Relaxed structures: P63/mmc Ti2AlN(0001) on Fm-3m Au(111)

7 cells of Ti2AlN(0001) on 7 of Au(111), with [5-1-40] along [2-31]; the film is strained by −2.3% and −2.3% in the plane and +1.4% along its normal. The learned potential PET-MAD placed the film on the substrate, for up to three pairs of terminations. DFT then relaxed up to 6 Å on each side of the interface, with the rest of the substrate held and the rest of the film rigid, and the same atoms of each slab alone.

The interface (14 Al, 35 Au, 14 N and 28 Ti atoms), relaxed in r2SCAN+rVV10:
91
Lattice="-1.4537 7.5535 0 -5.8147 -5.0357 0 0 0 38.4" pbc="T T F"
Au -5.813 -3.36 7.525
Au -4.359 -0.842 7.525
Au -1.452 -0.842 7.525
Au -5.813 1.676 7.525
Au -2.906 1.676 7.525
Au -4.359 4.194 7.525
Au -1.452 4.194 7.525
Au -4.361 -2.522 9.953
Au -5.814 -0.004 9.953
Au -2.907 -0.004 9.953
Au -4.361 2.514 9.953
Au -1.454 2.514 9.953
Au -2.907 5.032 9.953
Au -1.453 7.55 9.953
Au -5.815 -1.679 12.324
Au -2.907 -1.679 12.324
Au -4.361 0.839 12.324
Au -1.454 0.839 12.324
Au -5.815 3.357 12.324
Au -2.907 3.357 12.324
Au -1.454 5.875 12.324
Au -2.935 1.68 14.648
Au -5.817 -3.385 14.712
Au -1.46 -0.839 14.738
Au -5.812 1.702 14.748
Au -4.328 4.235 14.692
Au -1.423 4.171 14.668
Au -4.378 -0.846 14.787
Au -2.872 -1.247 17.229
Au -0.168 -0.14 17.21
Au -5.155 0.557 17.248
Au -5.585 -2.285 17.255
Au -2.449 1.641 17.313
Au -4.755 3.42 17.276
Au -2.069 4.531 17.291
Ti -3.91 -2.553 19.454
Ti -6.196 -0.756 19.462
Ti -3.498 0.318 19.458
Ti -0.79 1.4 19.461
Ti -5.784 2.117 19.462
Ti -3.082 3.201 19.468
Ti -2.666 6.086 19.458
N -4.945 -3.873 20.623
N -4.534 -0.997 20.624
N -1.834 0.086 20.624
N -6.82 0.803 20.625
N -4.12 1.879 20.624
N -1.417 2.96 20.624
N -3.703 4.763 20.622
Ti -5.571 -2.315 21.813
Ti -2.872 -1.235 21.813
Ti -5.157 0.563 21.814
Ti -2.457 1.642 21.812
Ti -4.741 3.442 21.812
Ti -2.042 4.521 21.813
Ti -1.625 7.398 21.814
Al -3.91 -2.552 24.07
Al -6.194 -0.753 24.07
Al -3.495 0.326 24.07
Al -0.795 1.405 24.07
Al -5.779 2.124 24.07
Al -3.079 3.203 24.07
Al -2.664 6.081 24.07
Ti -5.571 -2.315 26.296
Ti -2.871 -1.236 26.296
Ti -5.156 0.562 26.296
Ti -2.456 1.641 26.296
Ti -4.74 3.44 26.296
Ti -2.041 4.519 26.296
Ti -1.625 7.397 26.296
N -4.948 -3.874 27.484
N -4.532 -0.997 27.484
N -1.833 0.082 27.484
N -6.817 0.802 27.484
N -4.117 1.881 27.484
N -1.417 2.96 27.484
N -3.702 4.758 27.484
Ti -3.907 -2.558 28.672
Ti -6.192 -0.759 28.672
Ti -3.492 0.32 28.672
Ti -0.792 1.399 28.672
Ti -5.776 2.119 28.672
Ti -3.077 3.198 28.672
Ti -2.661 6.075 28.672
Al -5.566 -2.321 30.916
Al -2.866 -1.242 30.916
Al -5.15 0.556 30.916
Al -2.451 1.635 30.916
Al -4.735 3.434 30.916
Al -2.035 4.513 30.916
Al -1.62 7.39 30.916

The strained slab of P63/mmc Ti2AlN(0001) alone (14 Al, 14 N and 28 Ti atoms), relaxed in r2SCAN+rVV10:
56
Lattice="-1.4537 7.5535 0 -5.8147 -5.0357 0 0 0 25.6" pbc="T T F"
Ti -3.918 -2.555 7.073
Ti -6.203 -0.756 7.073
Ti -3.503 0.323 7.073
Ti -0.803 1.402 7.073
Ti -5.787 2.121 7.073
Ti -3.088 3.2 7.074
Ti -2.672 6.078 7.073
N -4.957 -3.873 8.235
N -4.541 -0.996 8.235
N -1.842 0.083 8.235
N -6.826 0.803 8.235
N -4.126 1.882 8.235
N -1.426 2.961 8.235
N -3.711 4.759 8.235
Ti -5.58 -2.315 9.419
Ti -2.88 -1.236 9.419
Ti -0.181 -0.157 9.419
Ti -5.165 0.563 9.419
Ti -2.465 1.642 9.419
Ti -4.749 3.44 9.419
Ti -2.05 4.519 9.419
Al -3.919 -2.551 11.682
Al -6.203 -0.753 11.682
Al -3.503 0.326 11.682
Al -0.804 1.405 11.682
Al -5.788 2.125 11.682
Al -3.088 3.204 11.682
Al -2.673 6.081 11.682
Ti -5.58 -2.315 13.907
Ti -2.88 -1.235 13.907
Ti -0.18 -0.156 13.907
Ti -5.164 0.563 13.907
Ti -2.465 1.642 13.907
Ti -4.749 3.441 13.907
Ti -2.049 4.52 13.907
N -4.956 -3.874 15.095
N -4.541 -0.996 15.095
N -1.841 0.083 15.095
N -6.825 0.802 15.095
N -4.125 1.881 15.095
N -1.426 2.961 15.095
N -3.71 4.759 15.095
Ti -3.916 -2.557 16.284
Ti -6.2 -0.758 16.284
Ti -3.501 0.321 16.284
Ti -0.801 1.4 16.284
Ti -5.785 2.119 16.284
Ti -3.085 3.198 16.284
Ti -2.67 6.076 16.284
Al -5.574 -2.321 18.527
Al -2.875 -1.242 18.527
Al -5.159 0.557 18.527
Al -2.459 1.636 18.527
Al -4.744 3.434 18.527
Al -2.044 4.513 18.527
Al -1.629 7.391 18.527
